Relaxed point defects in ZnMg3Te4 (Pmn21)

Each is one defect in a periodic cell, named by the atoms that it adds and removes. Nearby atoms may have rearranged, and its site needn't be the most stable one. Unless it was free, the lattice is the bulk crystal's, which may come from another functional.

One Te vacancy (Mg18Te23Zn6, charge +2), relaxed in r2SCAN:
47
Lattice="0 7.8109 -7.3756 9.0233 0 -7.3756 -9.0233 -7.8109 -7.3756" pbc="T T T"
Te 0.001 -1.355 -19.494
Mg -0.668 0.948 -18.242
Te -4.415 1.311 -15.78
Te -2.16 -2.543 -15.676
Te 4.542 1.315 -15.733
Te -0.052 -6.658 -15.638
Te 2.197 -2.517 -15.573
Te 0.016 1.215 -15.62
Te 6.84 5.234 -15.58
Mg -2.262 -5.193 -14.847
Mg -4.502 -1.285 -14.823
Zn -0.022 -1.306 -14.752
Mg 2.271 2.602 -14.764
Mg -2.219 2.631 -14.729
Te -0.074 -1.306 -12.092
Te -2.425 -5.181 -12.046
Te -4.508 -1.224 -12.004
Te 2.344 2.545 -11.975
Te 4.584 -1.189 -11.942
Te -2.307 2.611 -11.937
Te 6.671 2.551 -11.949
Te 4.51 6.601 -11.934
Zn -4.493 -6.534 -11.069
Mg 0.016 1.314 -11.052
Mg 6.754 5.177 -11.095
Mg -2.281 -2.611 -11.007
Mg -6.768 -2.474 -10.983
Zn 4.51 1.333 -11.04
Mg 2.28 5.181 -11.028
Mg 2.24 -1.932 -10.84
Zn -3.938 0.975 -10.836
Mg -6.8 -5.222 -8.669
Te 4.474 1.345 -8.38
Te -2.148 -2.55 -8.24
Te 2.203 -2.554 -8.206
Te 0.034 1.193 -8.246
Te 2.193 5.21 -8.223
Mg -4.466 -1.292 -7.352
Zn 0.018 6.46 -7.41
Zn 0.014 -1.294 -7.324
Mg 4.546 -1.238 -7.343
Mg -2.202 2.585 -7.35
Mg 2.241 2.587 -7.281
Te 0.017 -1.392 -4.688
Te 2.274 2.582 -4.385
Mg -0.12 1.174 -3.686
Mg -2.237 -2.574 -3.586

One Te vacancy (Mg18Te23Zn6, charge -2), relaxed in r2SCAN:
47
Lattice="0 7.8109 -7.3756 9.0233 0 -7.3756 -9.0233 -7.8109 -7.3756" pbc="T T T"
Te 0.005 -1.464 -19.554
Mg 0.017 1.024 -18.155
Zn 0.044 -0.622 -16.063
Te -4.222 1.415 -15.682
Te 4.172 1.37 -15.667
Te 6.798 5.22 -15.654
Te 0.091 -6.631 -15.635
Te 2.149 -2.588 -15.636
Te -2.115 -2.545 -15.637
Mg -4.412 -1.226 -14.762
Mg -2.128 -5.177 -14.676
Mg -1.554 2.531 -14.706
Mg 1.467 2.504 -14.742
Te -0.015 -1.266 -12.185
Te 6.669 2.498 -11.955
Te 2.215 -5.287 -11.87
Te -4.494 -1.215 -11.934
Te 4.461 -1.247 -11.933
Te -2.396 2.521 -11.881
Te 2.295 2.527 -11.92
Te 4.535 6.614 -11.937
Te -2.19 -5.271 -11.843
Mg 2.282 5.174 -11.084
Zn -4.404 -6.491 -10.963
Mg -6.719 -2.633 -11.034
Mg 2.116 -2.552 -11.033
Mg -2.156 -2.521 -11.013
Mg -0.048 1.216 -11.022
Zn -4.608 1.308 -10.955
Zn 4.463 1.27 -11.038
Mg 6.749 5.153 -11.035
Te 4.576 1.36 -8.352
Te 2.257 5.254 -8.279
Te 2.159 -2.554 -8.221
Te -2.207 -2.539 -8.207
Te -0.06 1.267 -8.198
Mg -4.575 -1.268 -7.399
Zn -0.023 -1.284 -7.394
Mg 4.484 -1.262 -7.375
Mg -2.446 2.544 -7.404
Mg 2.266 2.596 -7.365
Zn 0.014 6.431 -7.432
Mg -6.633 -5.229 -7.333
Te -0.009 -1.365 -4.688
Te 2.397 2.508 -4.551
Mg -2.309 -2.641 -3.707
Mg 0.016 1.243 -3.694

One Te vacancy (Mg18Te23Zn6, charge -1, atomic moments summing to 0.3 μB), relaxed in r2SCAN:
47
Lattice="0 7.8109 -7.3756 9.0233 0 -7.3756 -9.0233 -7.8109 -7.3756" pbc="T T T"
Te 0.006 -1.443 -19.477
Mg 0.011 1.039 -18.137
Zn 0.013 -0.538 -15.774
Te 4.274 1.338 -15.706
Te -4.297 1.428 -15.698
Te 0.071 -6.606 -15.631
Te -2.111 -2.49 -15.648
Te 2.125 -2.51 -15.646
Te 6.821 5.24 -15.631
Mg -4.443 -1.222 -14.775
Mg 1.74 2.467 -14.762
Mg -2.15 -5.157 -14.698
Mg -1.775 2.51 -14.725
Te -0.007 -1.262 -12.247
Te -2.195 -5.289 -11.859
Te 2.228 -5.3 -11.867
Te 4.473 -1.257 -11.941
Te -4.481 -1.221 -11.949
Te -2.348 2.518 -11.915
Te 2.275 2.515 -11.944
Te 6.664 2.501 -11.946
Te 4.513 6.609 -11.945
Mg 2.124 -2.563 -11.079
Mg -2.146 -2.544 -11.073
Mg 2.265 5.177 -11.072
Zn -4.422 -6.491 -10.994
Mg -6.703 -2.64 -11.04
Mg -0.036 1.18 -11
Zn -4.574 1.295 -11.009
Zn 4.465 1.262 -11.048
Mg 6.725 5.155 -11.043
Te 4.554 1.352 -8.364
Te 2.132 -2.611 -8.251
Te 2.223 5.261 -8.262
Te -2.166 -2.6 -8.249
Te -0.049 1.232 -8.193
Mg -4.538 -1.305 -7.4
Zn -0.02 -1.31 -7.369
Mg 4.472 -1.281 -7.383
Mg -2.393 2.568 -7.381
Mg 2.26 2.599 -7.355
Zn 0.014 6.486 -7.375
Mg -6.698 -5.171 -7.334
Te -0.014 -1.365 -4.686
Te 2.382 2.508 -4.547
Mg -2.295 -2.637 -3.689
Mg 0.007 1.243 -3.688

One Mg vacancy (Mg17Te24Zn6, charge -2), relaxed in r2SCAN:
47
Lattice="0 7.8109 -7.3756 9.0233 0 -7.3756 -9.0233 -7.8109 -7.3756" pbc="T T T"
Te 0.003 -1.344 -19.454
Mg 0.084 1.3 -18.47
Te 4.525 1.328 -15.753
Te 0.139 -6.55 -15.576
Te 2.174 -2.687 -15.599
Te -2.179 -2.553 -15.611
Te -0.012 1.218 -15.647
Te 6.847 5.241 -15.644
Mg -2.133 -5.256 -14.777
Zn 0.114 -1.326 -14.808
Mg -4.494 -1.154 -14.799
Mg -2.341 2.529 -14.806
Mg 2.241 2.589 -14.778
Te 2.341 -5.266 -12.068
Te 0.012 -1.345 -12.091
Te -2.313 -5.272 -11.958
Te -4.518 -1.208 -11.964
Te 4.495 -1.214 -11.964
Te -2.346 2.542 -11.962
Te 2.328 2.56 -11.952
Te 4.519 6.609 -11.953
Te 6.713 2.553 -11.929
Mg 2.256 -2.71 -11.096
Mg -2.274 -2.609 -11.089
Mg -0.024 1.249 -11.092
Zn -4.622 1.336 -11.067
Zn 4.515 1.292 -11.051
Mg -6.759 -2.589 -10.972
Mg 2.271 5.222 -11.044
Mg 6.773 5.227 -11.026
Zn -4.481 -6.495 -10.934
Te -4.654 -6.394 -8.352
Te 4.532 1.346 -8.385
Te -2.199 -2.568 -8.267
Te 2.178 -2.549 -8.264
Te 0.017 1.209 -8.273
Te 2.184 5.258 -8.255
Mg -4.614 -1.314 -7.432
Zn -0.028 -1.317 -7.366
Mg 4.523 -1.264 -7.381
Mg -2.239 2.59 -7.358
Zn -0.01 6.617 -7.393
Mg 2.267 2.619 -7.344
Te -0.005 -1.328 -4.695
Te 2.339 2.553 -4.568
Mg -2.281 -2.618 -3.705
Mg 0.022 1.265 -3.563

One Mg vacancy (Mg17Te24Zn6, charge -1, atomic moments summing to 0.6 μB), relaxed in r2SCAN:
47
Lattice="0 7.8109 -7.3756 9.0233 0 -7.3756 -9.0233 -7.8109 -7.3756" pbc="T T T"
Te 0.007 -1.349 -19.456
Mg 0.082 1.288 -18.476
Te 4.507 1.34 -15.773
Te 0.178 -6.55 -15.567
Te 2.203 -2.652 -15.615
Te -2.205 -2.529 -15.609
Te -0.037 1.167 -15.649
Te 6.843 5.242 -15.635
Mg -2.13 -5.23 -14.75
Mg -4.568 -1.177 -14.768
Mg -2.333 2.581 -14.769
Mg 2.221 2.582 -14.764
Zn 0.06 -1.361 -14.75
Te 2.32 -5.249 -12.089
Te 0.015 -1.348 -12.075
Te -4.52 -1.198 -11.958
Te 4.498 -1.218 -11.956
Te -2.35 2.542 -11.956
Te -2.312 -5.263 -11.942
Te 2.336 2.547 -11.948
Te 6.725 2.547 -11.917
Te 4.521 6.609 -11.941
Mg 2.264 -2.699 -11.073
Mg -2.27 -2.597 -11.083
Zn -4.62 1.346 -11.083
Mg -0.017 1.254 -11.083
Zn 4.527 1.285 -11.052
Mg 2.265 5.21 -11.058
Zn -4.497 -6.49 -11.006
Mg -6.751 -2.611 -11.02
Mg 6.775 5.217 -11.036
Te -4.658 -6.379 -8.399
Te 4.565 1.35 -8.386
Te -2.185 -2.56 -8.27
Te 2.184 -2.559 -8.25
Te 0.015 1.204 -8.272
Te 2.167 5.252 -8.264
Mg -4.56 -1.285 -7.404
Zn -0.008 -1.311 -7.367
Mg 4.523 -1.258 -7.377
Mg -2.24 2.587 -7.353
Mg 2.276 2.601 -7.375
Zn -0.019 6.593 -7.396
Te -0.003 -1.335 -4.7
Te 2.334 2.549 -4.592
Mg -2.277 -2.612 -3.695
Mg 0.036 1.247 -3.581

One Zn vacancy (Mg18Te24Zn5, charge -2), relaxed in r2SCAN:
47
Lattice="0 7.8109 -7.3756 9.0233 0 -7.3756 -9.0233 -7.8109 -7.3756" pbc="T T T"
Te -0.004 -1.335 -19.426
Mg -0.006 1.3 -18.36
Te -4.493 1.312 -15.753
Te 4.499 1.336 -15.777
Te 0.01 -6.587 -15.626
Te -2.149 -2.545 -15.622
Te 2.151 -2.541 -15.621
Te 0.005 1.158 -15.635
Te 6.855 5.26 -15.636
Mg -2.256 -5.125 -14.78
Mg -4.437 -1.327 -14.79
Mg -2.157 2.569 -14.804
Mg 2.16 2.569 -14.805
Te -0.01 -1.359 -12.149
Te -2.333 -5.232 -11.958
Te 2.326 -5.242 -11.965
Te -4.506 -1.216 -11.965
Te 4.492 -1.226 -11.961
Te -2.32 2.546 -11.96
Te 2.31 2.553 -11.959
Te 6.684 2.557 -11.957
Te 4.513 6.614 -11.95
Mg 2.161 -2.565 -11.068
Mg -2.192 -2.545 -11.054
Mg -0.014 1.14 -11.094
Zn -4.533 1.302 -11.08
Zn 4.486 1.285 -11.078
Mg 2.269 5.2 -11.057
Zn -4.489 -6.478 -11.029
Mg -6.73 -2.585 -10.962
Mg 6.744 5.209 -10.959
Te 4.514 1.326 -8.399
Te 0.004 1.215 -8.262
Te 2.174 5.259 -8.254
Te -2.188 -2.55 -8.236
Te 2.195 -2.551 -8.244
Mg -6.723 -5.128 -7.418
Mg -4.582 -1.32 -7.431
Zn -0.006 -1.313 -7.382
Mg 4.517 -1.267 -7.374
Mg -2.263 2.588 -7.387
Mg 2.256 2.604 -7.369
Zn 0.012 6.538 -7.315
Te -0.004 -1.337 -4.697
Te 2.33 2.561 -4.567
Mg -2.288 -2.618 -3.701
Mg -0.005 1.27 -3.672

One Zn vacancy (Mg18Te24Zn5, charge -1, atomic moments summing to 0.6 μB), relaxed in r2SCAN:
47
Lattice="0 7.8109 -7.3756 9.0233 0 -7.3756 -9.0233 -7.8109 -7.3756" pbc="T T T"
Te -0.016 -1.36 -19.46
Mg 0.005 1.254 -18.445
Te 4.534 1.333 -15.779
Te -4.536 1.355 -15.756
Te 2.168 -2.483 -15.656
Te 0.05 1.136 -15.665
Te -0.018 -6.581 -15.626
Te -2.147 -2.495 -15.612
Te 6.839 5.256 -15.64
Mg -2.273 -5.109 -14.77
Mg -4.47 -1.297 -14.777
Mg 2.237 2.564 -14.761
Mg -2.2 2.511 -14.744
Te -0.013 -1.346 -12.199
Te 2.329 -5.23 -11.951
Te -4.493 -1.202 -11.957
Te 4.494 -1.225 -11.953
Te -2.327 -5.237 -11.943
Te -2.307 2.54 -11.938
Te 2.307 2.548 -11.945
Te 6.683 2.558 -11.947
Te 4.511 6.611 -11.946
Mg -2.18 -2.548 -11.061
Mg 2.161 -2.542 -11.072
Mg -0.002 1.136 -11.072
Zn -4.516 1.312 -11.074
Zn 4.489 1.289 -11.071
Mg 2.268 5.2 -11.053
Zn -4.499 -6.491 -11.045
Mg -6.735 -2.574 -11.037
Mg 6.738 5.203 -10.965
Te 4.511 1.331 -8.396
Te 2.178 -2.568 -8.251
Te 0.004 1.192 -8.253
Te 2.173 5.26 -8.253
Te -2.172 -2.618 -8.243
Mg -6.804 -5.128 -7.382
Mg -4.525 -1.289 -7.397
Zn -0.015 -1.324 -7.36
Mg 4.51 -1.266 -7.372
Mg -2.239 2.599 -7.372
Mg 2.25 2.602 -7.371
Zn -0.003 6.522 -7.355
Te -0.004 -1.341 -4.69
Te 2.329 2.562 -4.562
Mg -2.283 -2.613 -3.694
Mg -0.012 1.266 -3.677

One interstitial Te atom (Mg18Te25Zn6, charge -2), loosely relaxed in r2SCAN:
49
Lattice="0 7.8109 -7.3756 9.0233 0 -7.3756 -9.0233 -7.8109 -7.3756" pbc="T T T"
Te 0.014 -1.273 -19.494
Te 2.834 2.273 -19.074
Mg -0.015 1.447 -18.65
Te -0.021 -6.721 -15.755
Te 0.012 1.216 -15.806
Te -2.196 -2.516 -15.679
Te 2.228 -2.541 -15.66
Te -4.679 1.315 -15.61
Te 6.799 5.214 -15.646
Mg -2.246 2.537 -14.866
Mg 2.295 2.556 -14.947
Mg -4.509 -1.294 -14.714
Zn 0.032 -1.253 -14.675
Mg -2.145 -5.204 -14.528
Te -0.012 -4.14 -12.941
Te 2.435 2.652 -12.095
Te 4.425 -1.237 -11.968
Te 0.041 -0.846 -12.019
Te -2.2 2.633 -12.034
Te 4.383 6.566 -11.989
Te -4.321 -1.402 -11.932
Te 6.641 2.627 -11.906
Te -2.847 -5.543 -11.769
Mg -1.978 -2.838 -11.313
Mg 2.051 -2.781 -11.339
Mg -6.726 -2.539 -11.06
Zn 4.473 1.287 -11.075
Mg 2.203 5.201 -11.066
Mg 6.729 5.333 -11.073
Zn -4.084 1.073 -10.963
Mg 0.13 1.625 -10.996
Zn -4.943 -6.621 -10.869
Te -2.129 -2.63 -8.42
Te 2.177 -2.586 -8.435
Te 4.574 1.351 -8.402
Te -4.34 1.246 -8.304
Te 2.179 5.19 -8.263
Te 0.052 1.207 -8.228
Zn 0.011 -1.398 -7.47
Mg -4.428 -1.363 -7.397
Mg 4.446 -1.266 -7.429
Zn -0.02 6.471 -7.402
Mg -2.172 2.594 -7.296
Mg 2.308 2.553 -7.323
Mg -6.914 -5.207 -7.083
Te -0.063 -1.389 -4.788
Te 2.095 2.587 -4.549
Mg -2.357 -2.59 -3.706
Mg -0.145 1.193 -3.747

One interstitial Te atom (Mg18Te25Zn6, charge -1, atomic moments summing to 0.6 μB), loosely relaxed in r2SCAN:
49
Lattice="0 7.8109 -7.3756 9.0233 0 -7.3756 -9.0233 -7.8109 -7.3756" pbc="T T T"
Te 0.028 -1.311 -19.482
Te 2.788 2.337 -19.144
Mg 0.066 1.368 -18.594
Te 0.012 1.247 -15.786
Te -0.046 -6.71 -15.729
Te -2.21 -2.485 -15.688
Te 4.641 1.246 -15.711
Te -4.661 1.355 -15.656
Te 2.169 -2.568 -15.609
Te 6.809 5.207 -15.642
Mg 2.3 2.567 -14.901
Mg -2.246 2.561 -14.842
Mg -2.23 -5.186 -14.685
Mg -4.527 -1.259 -14.728
Zn -0.001 -1.209 -14.717
Te -0.192 -4.144 -12.834
Te 0.102 -0.888 -12.055
Te 2.462 2.64 -12.077
Te 4.472 -1.244 -11.968
Te -2.182 2.601 -12.021
Te 4.415 6.533 -12.003
Te -2.777 -5.533 -11.868
Te -4.376 -1.362 -11.938
Te 6.681 2.6 -11.918
Mg -2.046 -2.741 -11.243
Mg 2.138 -2.723 -11.232
Zn 4.511 1.275 -11.095
Mg 2.21 5.193 -11.06
Mg 6.747 5.29 -11.083
Mg -6.731 -2.581 -11.026
Zn -4.128 1.116 -10.986
Mg 0.163 1.592 -10.993
Zn -4.897 -6.715 -10.89
Te -2.142 -2.612 -8.392
Te 2.177 -2.582 -8.389
Te 4.526 1.339 -8.435
Te 2.178 5.214 -8.262
Te 0.046 1.203 -8.232
Mg -4.461 -1.359 -7.392
Zn 0.007 -1.378 -7.446
Mg 4.468 -1.266 -7.446
Zn -0.024 6.461 -7.389
Mg -2.193 2.578 -7.317
Mg 2.288 2.57 -7.338
Mg -6.965 -5.225 -7.131
Te -0.04 -1.388 -4.774
Te 2.184 2.558 -4.546
Mg -2.317 -2.606 -3.699
Mg -0.094 1.194 -3.737

One interstitial Mg atom (Mg19Te24Zn6, charge +1, atomic moments summing to 0.3 μB), loosely relaxed in r2SCAN:
49
Lattice="0 7.8109 -7.3756 9.0233 0 -7.3756 -9.0233 -7.8109 -7.3756" pbc="T T T"
Te -0.003 -1.367 -19.444
Mg -0.021 1.225 -18.445
Te -4.516 1.345 -15.757
Te 4.542 1.35 -15.793
Te 0.001 -6.616 -15.627
Te -2.262 -2.609 -15.647
Te 2.203 -2.543 -15.586
Te 0.017 1.18 -15.613
Te 6.839 5.267 -15.633
Zn -0.14 -1.4 -14.84
Mg 2.278 2.703 -14.814
Mg -2.253 -5.259 -14.738
Mg -4.545 -1.242 -14.732
Mg -2.243 2.581 -14.743
Mg 2.179 -0.061 -13.541
Te 0.02 -1.329 -12.09
Te 4.523 -1.216 -11.986
Te -2.329 2.578 -11.964
Te 2.313 2.569 -11.961
Te 4.506 6.605 -11.953
Te -2.341 -5.293 -11.943
Te 2.317 -5.29 -11.926
Te -4.491 -1.204 -11.933
Te 6.698 2.545 -11.946
Mg -2.294 -2.659 -11.091
Zn -4.49 1.315 -11.069
Mg 6.742 5.199 -11.08
Zn -4.544 -6.525 -11.037
Mg 2.296 -2.667 -11.034
Mg -6.754 -2.594 -11.05
Mg -0.052 1.314 -11.014
Zn 4.532 1.331 -11.033
Mg 2.262 5.261 -11.024
Te 4.488 1.358 -8.406
Te -2.084 -2.591 -8.31
Te 2.212 -2.488 -8.266
Te 0 1.228 -8.246
Te 2.169 5.257 -8.241
Mg -4.36 -1.294 -7.47
Zn 0.023 -1.264 -7.362
Mg 4.547 -1.22 -7.37
Mg -2.241 2.625 -7.361
Zn -0.008 6.499 -7.361
Mg -6.784 -5.237 -7.346
Mg 2.245 2.616 -7.342
Te -0.001 -1.339 -4.715
Te 2.326 2.559 -4.545
Mg -2.228 -2.605 -3.658
Mg -0.002 1.254 -3.672

Te in place of one Mg atom (Mg17Te25Zn6, charge +2), relaxed in r2SCAN:
48
Lattice="0 7.8109 -7.3756 9.0233 0 -7.3756 -9.0233 -7.8109 -7.3756" pbc="T T T"
Te -0.008 -1.366 -19.458
Te 2.352 2.548 -19.18
Mg -0.094 1.198 -18.446
Te -4.365 1.286 -15.847
Te 4.492 1.365 -15.798
Te -2.183 -2.549 -15.656
Te 2.18 -2.323 -15.658
Te 0.008 1.183 -15.66
Te 6.826 5.25 -15.644
Mg -2.331 -5.157 -14.716
Mg -4.522 -1.348 -14.731
Zn -0.113 -1.261 -14.662
Mg 2.24 2.605 -14.714
Mg -2.145 2.674 -14.697
Te -0.017 -1.341 -12.057
Te -4.498 -1.214 -11.958
Te 6.676 2.559 -11.962
Te 4.504 6.591 -11.953
Te -2.336 -5.235 -11.94
Te 4.536 -1.189 -11.941
Te 2.336 2.544 -11.938
Te -2.3 2.57 -11.941
Zn -4.533 -6.519 -11.207
Mg -6.75 -2.594 -11.125
Mg 2.258 5.192 -11.072
Mg 6.739 5.193 -11.084
Mg -2.265 -2.595 -11.032
Mg 2.279 -2.477 -11.032
Zn -4.378 1.245 -11.047
Mg 0.019 1.265 -11.044
Zn 4.51 1.32 -11.045
Te 4.518 1.324 -8.392
Te 2.184 -2.574 -8.259
Te -2.15 -2.537 -8.256
Te 8.884 1.081 -8.302
Te 0.002 1.208 -8.258
Te 2.191 5.235 -8.27
Te -6.784 -5.214 -7.386
Zn 0.035 -1.282 -7.367
Mg 4.505 -1.269 -7.38
Mg -2.24 2.598 -7.385
Mg 2.249 2.578 -7.386
Mg -4.389 -1.189 -7.331
Zn 0.001 6.34 -7.334
Te 0.011 -1.363 -4.717
Te 2.32 2.563 -4.562
Mg -0.025 1.246 -3.82
Mg -2.254 -2.585 -3.681

Te in place of one Mg atom (Mg17Te25Zn6, charge +1, atomic moments summing to 0.6 μB), relaxed in r2SCAN:
48
Lattice="0 7.8109 -7.3756 9.0233 0 -7.3756 -9.0233 -7.8109 -7.3756" pbc="T T T"
Te 0.015 -1.33 -19.47
Te 2.317 2.625 -19.042
Mg -0.073 1.225 -18.387
Te -4.282 1.28 -15.945
Te 4.503 1.34 -15.751
Te -2.148 -2.538 -15.658
Te 2.197 -2.483 -15.63
Te 0.002 1.206 -15.603
Te 6.823 5.207 -15.64
Mg -4.477 -1.283 -14.773
Mg -2.309 -5.138 -14.744
Zn 0.012 -1.296 -14.715
Mg 2.249 2.616 -14.729
Mg -2.175 2.694 -14.71
Te -0.027 -1.305 -12.073
Te -2.308 -5.217 -11.97
Te -4.522 -1.181 -11.982
Te 4.52 6.585 -11.979
Te 4.542 -1.167 -11.936
Te -2.355 2.578 -11.945
Te 2.33 2.562 -11.937
Te 6.686 2.581 -11.949
Zn -4.516 -6.508 -11.268
Mg -2.283 -2.563 -11.061
Mg -0.016 1.294 -11.067
Mg 2.265 5.212 -11.076
Mg 6.774 5.224 -11.075
Mg -6.749 -2.572 -11.044
Mg 2.262 -2.43 -11.025
Zn -4.463 1.271 -11.009
Zn 4.512 1.336 -11.044
Te 8.788 1.048 -8.377
Te 4.511 1.341 -8.39
Te -2.168 -2.511 -8.273
Te 0.014 1.224 -8.269
Te 2.205 5.277 -8.275
Te 2.183 -2.545 -8.244
Zn 0.015 -1.276 -7.379
Mg 4.522 -1.265 -7.397
Mg -2.243 2.569 -7.364
Mg 2.253 2.62 -7.396
Zn -0.018 6.377 -7.358
Mg -4.484 -1.244 -7.348
Te -6.775 -5.767 -7.195
Te 0.005 -1.357 -4.725
Te 2.329 2.592 -4.587
Mg -0.003 1.261 -3.837
Mg -2.261 -2.586 -3.68

Mg in place of one Te atom (Mg19Te23Zn6, charge +4), relaxed in r2SCAN:
48
Lattice="0 7.8109 -7.3756 9.0233 0 -7.3756 -9.0233 -7.8109 -7.3756" pbc="T T T"
Te -0.114 -1.358 -19.505
Mg -0.72 1.029 -18.434
Te -0.075 1.319 -15.787
Te -4.521 1.36 -15.801
Te 4.33 1.517 -15.836
Te -2.351 -2.513 -15.744
Te -0.152 -6.603 -15.56
Te 2.089 -2.49 -15.553
Te 6.679 5.311 -15.599
Zn -0.167 -1.243 -15.348
Mg -2.389 -5.157 -14.89
Mg -4.687 -1.248 -14.884
Mg -2.304 2.669 -14.864
Mg 2.094 2.724 -14.8
Te -2.594 -5.169 -12.103
Te -4.685 -1.276 -12.093
Te -0.215 -1.199 -12.081
Te 4.532 -1.086 -12.059
Te -2.344 2.776 -12.102
Te 2.266 2.637 -12.046
Te 6.565 2.597 -11.989
Te 4.364 6.661 -12.002
Mg -0.074 1.539 -11.162
Mg 6.593 5.234 -11.175
Zn -4.642 -6.511 -11.077
Mg -2.509 -2.633 -11.125
Mg -4.184 1.129 -11.069
Zn 4.407 1.405 -11.105
Mg -6.902 -2.493 -10.998
Mg 2.226 -1.911 -11.038
Mg 2.238 5.212 -11.004
Zn -0.291 -1.13 -9.491
Mg -6.912 -5.205 -8.666
Te 4.341 1.422 -8.464
Te -2.316 -2.404 -8.274
Te 1.968 -2.394 -8.315
Te -0.138 1.299 -8.264
Te 2.022 5.224 -8.241
Mg -4.676 -1.038 -7.452
Mg 4.419 -1.112 -7.392
Mg -2.446 2.691 -7.363
Zn -0.12 6.495 -7.408
Mg 2.195 2.65 -7.247
Zn -0.122 -1.139 -6.969
Te -0.068 -1.3 -4.479
Te 2.131 2.596 -4.387
Mg -2.39 -2.509 -3.587
Mg -0.258 1.306 -3.589

Mg in place of one Te atom (Mg19Te23Zn6, charge -2), loosely relaxed in r2SCAN:
48
Lattice="0 7.8109 -7.3756 9.0233 0 -7.3756 -9.0233 -7.8109 -7.3756" pbc="T T T"
Te -0.183 -1.324 -19.535
Mg -0.294 1.061 -17.913
Zn 1.895 0.352 -16.544
Te -4.572 1.37 -15.72
Te 4.689 1.361 -15.737
Te 6.767 5.226 -15.702
Te -0.024 -6.545 -15.594
Te -2.181 -2.439 -15.561
Te 2.097 -2.502 -15.497
Mg -1.851 2.201 -15.147
Mg 0.011 -0.282 -14.815
Mg -2.259 -5.103 -14.682
Mg -4.548 -1.234 -14.726
Mg 2.016 2.156 -14.547
Te -2.301 2.549 -12.103
Te -0.061 -1.281 -12.015
Te -2.37 -5.206 -11.888
Te -4.578 -1.151 -11.897
Te 4.423 -1.201 -11.919
Te 6.639 2.592 -11.876
Te 4.43 6.674 -11.922
Te 2.204 -5.28 -11.806
Te 2.329 2.606 -11.763
Zn -4.487 1.412 -11.063
Zn -4.588 -6.403 -11.001
Mg 2.156 -2.614 -10.985
Mg -2.312 -2.541 -10.989
Mg -0.049 1.287 -10.994
Zn 4.477 1.288 -10.954
Mg 2.214 5.269 -10.992
Mg 6.657 5.258 -10.96
Mg -6.923 -2.346 -10.911
Te 4.532 1.286 -8.29
Te 2.117 -2.798 -8.153
Te -2.196 -2.705 -8.191
Te 0.07 1.15 -8.181
Te 2.129 5.265 -8.204
Zn -0.018 -1.417 -7.351
Mg -4.513 -1.281 -7.382
Zn -0.111 6.523 -7.405
Mg 4.411 -1.372 -7.349
Mg -2.123 2.618 -7.304
Mg 2.275 2.61 -7.297
Mg -6.784 -5.172 -7.224
Te -0.061 -1.295 -4.658
Te 2.267 2.713 -4.491
Mg -2.345 -2.656 -3.765
Mg -0.026 1.328 -3.643

Mg in place of one Te atom (Mg19Te23Zn6, charge -4), relaxed in r2SCAN:
48
Lattice="0 7.8109 -7.3756 9.0233 0 -7.3756 -9.0233 -7.8109 -7.3756" pbc="T T T"
Te -0.016 -1.415 -19.48
Mg 0.248 1.347 -18.66
Mg 2.23 2.625 -16.618
Te 2.165 -2.555 -15.664
Te -0.096 1.173 -15.718
Te -4.627 1.398 -15.659
Te 0.03 -6.593 -15.608
Te -2.181 -2.557 -15.577
Te 4.584 1.295 -15.643
Te 6.807 5.26 -15.607
Mg -2.203 -5.215 -14.669
Mg -4.507 -1.21 -14.688
Zn 0.038 -1.219 -14.71
Mg -2.242 2.551 -14.702
Te 0.024 -1.245 -12.053
Te 2.36 2.569 -12.049
Te -2.341 -5.411 -11.907
Te -4.359 -1.466 -11.93
Te 4.505 -1.118 -11.914
Te -2.202 2.579 -11.913
Te 6.707 2.597 -11.853
Te 4.48 6.575 -11.884
Zn 2.313 -5.211 -11.776
Mg 2.274 -2.8 -11.261
Mg -4.697 1.3 -11.181
Mg -6.739 -2.585 -11.066
Mg 2.234 5.107 -11.066
Mg -2.057 -2.782 -11.046
Mg 0.117 1.344 -11.045
Zn 4.436 1.382 -11.03
Mg 6.765 5.242 -10.992
Zn -4.545 -6.509 -10.931
Te 2.184 -2.45 -8.272
Te 4.53 1.369 -8.326
Te -2.165 -2.579 -8.224
Te -0.011 1.242 -8.206
Te 2.191 5.256 -8.247
Zn -0.018 6.523 -7.363
Mg -4.531 -1.271 -7.337
Zn 0.042 -1.321 -7.32
Mg 4.458 -1.256 -7.322
Mg -2.277 2.601 -7.286
Mg 2.243 2.602 -7.324
Mg -6.844 -5.098 -6.834
Te -0.041 -1.349 -4.633
Te 2.266 2.531 -4.531
Mg -2.373 -2.621 -3.68
Mg -0.045 1.237 -3.619

Mg in place of one Te atom (Mg19Te23Zn6, charge -1, atomic moments summing to 0.3 μB), loosely relaxed in r2SCAN:
48
Lattice="0 7.8109 -7.3756 9.0233 0 -7.3756 -9.0233 -7.8109 -7.3756" pbc="T T T"
Te -0.137 -1.343 -19.467
Mg -0.134 1.142 -18.072
Zn 1.962 0.274 -16.639
Te 4.569 1.339 -15.714
Te -4.504 1.39 -15.698
Te -0.015 -6.553 -15.583
Te -2.201 -2.444 -15.567
Te 6.783 5.251 -15.639
Te 2.113 -2.479 -15.499
Mg -0.089 -0.411 -14.896
Mg -1.859 2.268 -14.928
Mg -2.25 -5.122 -14.669
Mg -4.57 -1.225 -14.729
Mg 1.939 2.3 -14.668
Te -0.064 -1.251 -12.06
Te -2.332 2.568 -12.013
Te -2.337 -5.233 -11.854
Te -4.574 -1.168 -11.897
Te 4.449 -1.199 -11.899
Te 2.287 2.572 -11.856
Te 6.638 2.584 -11.869
Te 4.427 6.657 -11.916
Te 2.219 -5.249 -11.849
Zn -4.518 1.382 -11.057
Zn -4.566 -6.442 -10.978
Mg 2.156 -2.57 -11.019
Mg -2.289 -2.545 -11.006
Mg -0.064 1.287 -10.967
Zn 4.459 1.308 -10.974
Mg 2.206 5.232 -11.01
Mg 6.648 5.245 -10.971
Mg -6.87 -2.464 -10.939
Te 4.507 1.323 -8.303
Te -2.16 -2.707 -8.2
Te 2.106 -2.731 -8.19
Te 0.009 1.178 -8.167
Te 2.121 5.263 -8.209
Mg -6.771 -5.183 -7.269
Zn -0.028 -1.375 -7.327
Mg -4.463 -1.322 -7.344
Mg 4.419 -1.328 -7.345
Mg -2.201 2.627 -7.287
Mg 2.242 2.613 -7.29
Zn -0.077 6.535 -7.349
Te -0.058 -1.31 -4.649
Te 2.284 2.652 -4.482
Mg -2.327 -2.626 -3.695
Mg -0.035 1.301 -3.635
